Relaxed structures: Zn3In2Se6

A uniaxial stress strained Zn3In2Se6 along [11-20]. Positive strain is tensile. Indices refer to the conventional cell of the ordered crystal (R3). The atoms and the rest of the lattice relaxed, so that the only stress is the imposed one.

Zn3In2Se6 (R3), relaxed in HSE06 (VASP):
{"group": "R3", "cell": {"a": 7.039, "c": 20.029}, "sites": [["In", "3a", 0, 0, 0.1625], ["In", "3a", 0, 0, 0.4974], ["Se", "3a", 0, 0, 0.2943], ["Se", "3a", 0, 0, 0.6281], ["Se", "3a", 0, 0, 0.9521], ["Se", "9b", 0.0297, 0.3623, 0.4563], ["Zn", "9b", 0.003, 0.3155, 0.9998]]}

Zn3In2Se6 (R3), +0.75% uniaxial strain along [11-20], relaxed in HSE06 (VASP):
11
Lattice="3.5462 -2.0255 6.6675 0.0008 4.051 6.6671 -3.5448 -2.0256 6.6667" pbc="T T T"
Se -0.007 0 0.956
Se -0.009 -0.001 7.436
In 0.001 0.006 10.053
Se 1.387 -2.021 10.873
Se -2.447 -0.183 10.874
Se 1.091 2.203 10.874
Zn 1.095 -2.133 13.338
Zn -2.415 0.125 13.341
Zn 1.323 2.008 13.342
Se -0.007 0.002 14.114
In 0.002 -0.006 16.753

Zn3In2Se6 (R3), +0.75% uniaxial strain along [11-20], relaxed in PBEsol (VASP):
11
Lattice="3.4955 -1.9969 6.5928 0.0008 3.9936 6.5923 -3.4938 -1.9968 6.5919" pbc="T T T"
Se -0.008 0 0.998
Se -0.009 -0.002 7.352
In 0.002 0.004 9.967
Se 1.45 -2 10.75
Se 1.041 2.246 10.75
Se -2.459 -0.247 10.75
Zn 1.084 -2.115 13.181
Zn -2.393 0.126 13.182
Zn 1.311 1.988 13.183
Se -0.007 0.002 13.918
In 0.003 -0.004 16.554

Zn3In2Se6 (R3), +0.75% uniaxial strain along [11-20], relaxed in r2SCAN (VASP):
11
Lattice="3.5289 -2.016 6.6529 0.001 4.0323 6.6525 -3.5269 -2.016 6.6518" pbc="T T T"
Se -0.008 0 0.962
Se -0.008 -0.002 7.417
In 0.002 0.006 10.037
Se 1.406 -2.013 10.856
Se -2.449 -0.2 10.859
Se 1.075 2.216 10.858
Zn 1.092 -2.127 13.304
Zn -2.406 0.127 13.307
Zn 1.318 1.999 13.308
Se -0.006 0.001 14.067
In 0.003 -0.004 16.71

Zn3In2Se6 (R3), +1.5% uniaxial strain along [11-20], relaxed in HSE06 (VASP):
11
Lattice="3.5733 -2.0202 6.66 0.0015 4.0399 6.659 -3.5705 -2.0204 6.6585" pbc="T T T"
Se -0.014 -0.001 0.953
Se -0.017 -0.003 7.424
In 0.003 0.011 10.041
Se 1.393 -2.015 10.858
Se -2.448 -0.183 10.86
Se 1.116 2.198 10.861
Zn 1.101 -2.127 13.323
Zn -2.433 0.123 13.327
Zn 1.336 2.002 13.33
Se -0.013 0.003 14.096
In 0.004 -0.011 16.735

Zn3In2Se6 (R3), +1.5% uniaxial strain along [11-20], relaxed in PBEsol (VASP):
11
Lattice="3.5222 -1.9916 6.5857 0.0015 3.9829 6.5848 -3.5191 -1.9915 6.584" pbc="T T T"
Se -0.016 -0.001 0.995
Se -0.018 -0.004 7.341
In 0.004 0.009 9.956
Se 1.457 -1.994 10.736
Se -2.46 -0.247 10.737
Se 1.066 2.241 10.736
Zn 1.09 -2.108 13.167
Zn -2.41 0.124 13.17
Zn 1.324 1.982 13.172
Se -0.014 0.004 13.902
In 0.006 -0.009 16.538

Zn3In2Se6 (R3), +1.5% uniaxial strain along [11-20], relaxed in r2SCAN (VASP):
11
Lattice="3.5559 -2.0108 6.6439 0.0017 4.0224 6.6432 -3.5524 -2.0107 6.642" pbc="T T T"
Se -0.016 -0.003 0.96
Se -0.017 -0.005 7.403
In 0.004 0.014 10.022
Se 1.414 -2.005 10.84
Se -2.449 -0.197 10.841
Se 1.101 2.213 10.842
Zn 1.097 -2.123 13.288
Zn -2.425 0.122 13.292
Zn 1.33 1.992 13.294
Se -0.014 0.002 14.045
In 0.007 -0.005 16.687

Zn3In2Se6 (R3), +2.25% uniaxial strain along [11-20], relaxed in HSE06 (VASP):
11
Lattice="3.6004 -2.0164 6.6553 0.0023 4.0317 6.6538 -3.5962 -2.0166 6.653" pbc="T T T"
Se -0.021 -0.002 0.95
Se -0.024 -0.005 7.415
In 0.004 0.017 10.032
Se 1.396 -2.01 10.849
Se -2.449 -0.182 10.851
Se 1.141 2.192 10.853
Zn 1.106 -2.122 13.314
Zn -2.45 0.12 13.319
Zn 1.349 1.997 13.324
Se -0.019 0.005 14.085
In 0.007 -0.016 16.724

Zn3In2Se6 (R3), +2.25% uniaxial strain along [11-20], relaxed in PBEsol (VASP):
11
Lattice="3.5488 -1.9867 6.5783 0.002 3.973 6.5771 -3.5445 -1.9866 6.576" pbc="T T T"
Se -0.023 -0.002 0.992
Se -0.026 -0.006 7.329
In 0.005 0.014 9.944
Se 1.463 -1.988 10.722
Se -2.461 -0.247 10.723
Se 1.09 2.236 10.723
Zn 1.096 -2.101 13.153
Zn -2.427 0.122 13.158
Zn 1.336 1.977 13.16
Se -0.021 0.006 13.885
In 0.008 -0.013 16.521

Zn3In2Se6 (R3), +2.25% uniaxial strain along [11-20], relaxed in r2SCAN (VASP):
11
Lattice="3.583 -2.0068 6.6377 0.0027 4.0117 6.6357 -3.5779 -2.007 6.6349" pbc="T T T"
Se -0.024 -0.003 0.959
Se -0.026 -0.008 7.391
In 0.006 0.017 10.011
Se 1.42 -2.001 10.827
Se -2.45 -0.198 10.831
Se 1.127 2.206 10.828
Zn 1.1 -2.12 13.275
Zn -2.444 0.118 13.284
Zn 1.346 1.986 13.282
Se -0.019 0.003 14.029
In 0.011 -0.013 16.671

Zn3In2Se6 (R3), +2.25% uniaxial strain along [11-20], other dimensions held, relaxed in HSE06 (VASP):
11
Lattice="3.5983 -2.0318 6.6744 0 4.0635 6.6744 -3.5983 -2.0318 6.6744" pbc="T T T"
Se -0.015 -0.003 0.942
Se -0.019 -0.004 7.436
In 0.001 0.014 10.058
Se 1.376 -2.023 10.886
Se -2.453 -0.165 10.887
Se 1.134 2.193 10.888
Zn 1.101 -2.137 13.358
Zn -2.452 0.124 13.361
Zn 1.343 2.009 13.364
Se -0.017 0.004 14.132
In 0.001 -0.01 16.777

Zn3In2Se6 (R3), +2.25% uniaxial strain along [11-20], other dimensions held, relaxed in PBEsol (VASP):
11
Lattice="3.5467 -2.0026 6.5996 0 4.0052 6.5996 -3.5467 -2.0026 6.5996" pbc="T T T"
Se -0.016 -0.001 0.982
Se -0.021 -0.004 7.35
In 0.001 0.011 9.972
Se 1.443 -2.002 10.761
Se -2.466 -0.234 10.763
Se 1.082 2.237 10.762
Zn 1.091 -2.116 13.2
Zn -2.427 0.125 13.204
Zn 1.329 1.99 13.206
Se -0.018 0.005 13.938
In 0.001 -0.011 16.581

Zn3In2Se6 (R3), +2.25% uniaxial strain along [11-20], other dimensions held, relaxed in r2SCAN (VASP):
11
Lattice="3.5804 -2.0217 6.6594 0 4.0434 6.6594 -3.5804 -2.0217 6.6594" pbc="T T T"
Se -0.018 -0.002 0.95
Se -0.022 -0.004 7.415
In 0.003 0.012 10.042
Se 1.402 -2.016 10.868
Se -2.455 -0.186 10.872
Se 1.119 2.206 10.869
Zn 1.094 -2.132 13.322
Zn -2.446 0.124 13.332
Zn 1.337 2.003 13.329
Se -0.018 0.004 14.083
In 0.004 -0.01 16.732
